Relaxed structures from a DFT study of a Ge dangling bond (backed by three Ge) near the interface of SiO2 on Ge(001)

They can include metastable forms and reference structures, such as a clean host or a free molecule. Learned potentials proposed many of the starting structures, and made any amorphous part.

A reaction's end (Ge96H3O71Si30, net moment 1 μB), relaxed in HSE06:
200
Lattice="11.3532 0 0 0 11.3532 0 -0.0758 -0.4005 28.642" pbc="T T T"
O 11.321 5.704 0.391
O 5.635 11.21 0.387
Ge 9.839 10.111 0.634
Ge 6.928 6.866 0.806
Ge 10.268 4.38 0.895
Ge 6.691 1.109 1.047
Ge 1.999 1.844 1.104
Ge 3.646 3.685 1.054
Ge 1.135 6.792 1.144
Ge 4.507 10.037 1.056
Ge 8.429 5.469 2.164
Ge 11.174 8.578 2.158
Ge 0.053 2.738 2.301
Ge 5.649 8.328 2.328
Ge 8.441 11.269 2.268
Ge 5.46 2.72 2.372
Ge 2.706 5.465 2.43
Ge 2.853 11.288 2.372
Ge 9.816 7.023 3.586
Ge 9.893 1.326 3.659
Ge 7.021 4.111 3.663
Ge 4.183 6.936 3.72
Ge 1.328 9.839 3.652
Ge 7.096 9.773 3.719
Ge 4.219 1.265 3.885
Ge 1.32 4.114 3.885
Ge 8.453 2.716 5.095
Ge 5.633 5.537 5.12
Ge 11.218 5.619 5.114
Ge 2.74 8.393 5.084
Ge 8.477 8.361 5.139
Ge 11.292 11.248 5.104
Ge 2.771 2.691 5.244
Ge 5.669 11.175 5.18
Ge 9.832 4.168 6.531
Ge 1.332 6.988 6.542
Ge 7.031 6.962 6.546
Ge 4.171 9.781 6.539
Ge 9.893 9.804 6.537
Ge 1.327 1.277 6.59
Ge 7.071 1.285 6.557
Ge 4.221 4.135 6.578
Ge 11.266 2.743 7.943
Ge 5.595 8.367 7.945
Ge 5.634 2.7 7.978
Ge 2.769 5.558 7.953
Ge 8.431 5.553 7.982
Ge 11.293 8.402 7.986
Ge 2.761 11.206 7.971
Ge 8.473 11.213 7.963
Ge 4.192 1.272 9.38
Ge 9.875 1.31 9.358
Ge 1.355 4.129 9.379
Ge 7.036 4.127 9.407
Ge 4.191 6.964 9.38
Ge 9.862 6.968 9.401
Ge 1.35 9.816 9.416
Ge 7.014 9.793 9.356
Ge 11.277 -0.08 10.797
Ge 2.77 2.689 10.798
Ge 8.461 2.689 10.791
Ge 5.598 5.541 10.804
Ge 11.298 5.543 10.806
Ge 2.791 8.392 10.79
Ge 8.423 8.4 10.798
Ge 5.604 11.197 10.792
Ge 7.04 1.254 12.189
Ge 4.202 4.096 12.214
Ge 9.894 4.079 12.209
Ge 1.379 6.989 12.192
Ge 7 6.979 12.225
Ge 4.184 9.798 12.244
Ge 9.818 9.88 12.187
Ge 1.349 1.293 12.258
Ge 8.441 5.506 13.549
Ge 11.296 8.485 13.507
Ge 5.641 2.645 13.602
Ge 2.785 5.539 13.599
Ge 2.74 -0.165 13.674
Ge 8.4 -0.117 13.698
Ge 11.286 2.687 13.709
Ge 5.574 8.383 13.69
Ge 9.906 6.984 14.805
Ge 4.175 1.27 15.038
Ge 7.077 4.065 14.987
Ge 1.329 4.21 15.07
Ge 4.146 6.963 15.104
Ge 1.352 9.751 15.12
Ge 6.967 9.796 15.14
Ge 9.847 1.265 15.155
Ge 0.354 6.168 16.208
Ge 3.039 3.006 16.303
Ge 5.487 5.304 16.325
Ge 8.683 8.46 16.26
Ge 8.789 3.06 16.414
Ge 2.239 7.844 16.391
Ge 5.524 -0.109 16.534
Ge 11.007 10.902 16.501
H 9.873 4.13 16.558
O 9.934 9.548 16.816
O 4.225 4.194 16.861
O 6.61 1.001 17.372
O 2.441 2.346 17.841
O 6.444 5.69 17.776
O 10.851 6.032 17.764
O 8.255 7.642 17.752
O 4.589 10.429 17.823
O 8.36 2.72 18.103
O 5.702 8.099 18.13
O 11.284 -0.021 18.203
Si 6.927 7.08 18.453
Si 7.04 1.944 18.614
O 1.251 4.499 18.757
Si 5.164 9.389 18.931
O 5.88 2.979 19.005
Si 2.229 3.283 19.136
Si 0.143 5.589 19.174
O 8.953 10.577 19.343
Si 10.554 10.74 19.526
O 3.579 3.972 19.651
O 6.4 10.016 19.732
O 0.818 6.884 19.874
O 11.076 9.263 19.905
O 7.3 1.105 19.96
O 4.055 8.888 19.971
Si 5.074 3.745 20.149
O 10.397 4.922 20.129
O 7.263 7.014 20.053
Si 7.637 10.906 20.208
O 1.657 2.409 20.366
O 5.621 5.203 20.486
O 10.852 0.395 20.752
Si 0.511 8.191 20.777
O 9.558 2.642 21.22
Si 6.895 5.883 21.163
Si 9.585 4.252 21.341
O 8.085 4.811 21.297
O 1.871 8.886 21.312
Si 3.408 8.407 21.362
O 3.381 6.784 21.499
O 5.083 2.967 21.567
O 1.698 4.551 21.848
O 7.865 10.642 21.776
Si 10.448 1.459 21.887
Si 1.634 2.906 21.91
O 11.083 7.678 22.107
Si 2.683 5.697 22.487
O 0.369 2.175 22.567
O 4.198 9.099 22.592
O 10.315 4.611 22.744
O 6.498 6.394 22.657
O 2.88 2.439 22.807
Si 4.254 3.277 22.923
O 9.675 0.674 23.071
Si 8.191 0.062 23.156
O 3.884 4.84 23.167
O 7.183 1.299 23.39
O 1.775 6.575 23.498
O 4.862 0.157 23.567
Si 0.378 7.406 23.572
Si 4.359 10.019 23.913
O 5.121 2.733 24.147
Si 5.809 1.281 24.229
Si 9.92 5.16 24.203
O 8.336 5.362 24.157
Si 7.065 6.326 24.183
O 0.636 8.843 24.248
O 7.983 10.366 24.36
O 10.693 6.553 24.458
O 7.536 7.811 24.564
O 2.917 10.185 24.602
O 5.502 9.402 24.891
Si 7.099 9.252 25.123
Si 1.643 9.507 25.305
O 10.226 4.149 25.43
O 6.134 5.732 25.391
O 6.104 1.017 25.803
O 8.302 2.452 26.077
O 0.816 10.585 26.193
O 2.221 8.33 26.253
Si 9.202 3.696 26.601
H 9.619 7.892 26.643
O 7.511 9.304 26.696
Si 6.88 2.064 26.764
O 6.012 3.447 26.849
Si 6.535 4.984 26.793
O 8.164 4.919 26.945
Si 8.64 8.512 27.56
Si 2.443 8.354 27.844
Si 0.817 10.863 27.792
O 9.937 3.245 27.956
O 1.673 0.848 28.077
O 5.938 5.753 28.094
O 7.198 1.472 28.215
O 3.944 8.789 28.222
H 3.925 3.637 28.259
O 2.054 6.916 28.423
O 10.749 -0.33 28.537
O 1.469 9.516 28.471
O 8.02 7.458 28.592
